Relaxed crystal structures

Cu2O(SeO3) (P21/c), relaxed in r2SCAN:
{"group": "P2_1/c", "cell": {"a": 6.98, "b": 5.97, "c": 10.757, "beta": 128.04}, "sites": [["Cu", "2a", 0, 0, 0], ["Cu", "2b", 0.5, 0, 0], ["Cu", "4e", 0.0063, 0.2039, 0.2582], ["Se", "4e", 0.3334, 0.5769, 0.0972], ["O", "4e", 0.0884, 0.5626, 0.8974], ["O", "4e", 0.1526, 0.0331, 0.8996], ["O", "4e", 0.2357, 0.7162, 0.6551], ["O", "4e", 0.4534, 0.2142, 0.4022]]}

CuSeO3 (Pnma), relaxed in r2SCAN:
{"group": "Pnma", "cell": {"a": 6.072, "b": 7.24, "c": 5.356}, "sites": [["Cu", "4b", 0, 0, 0.5], ["Se", "4c", 0.0453, 0.25, 0.0063], ["O", "4c", 0.068, 0.25, 0.3335], ["O", "8d", 0.2056, 0.0685, 0.9154]]}
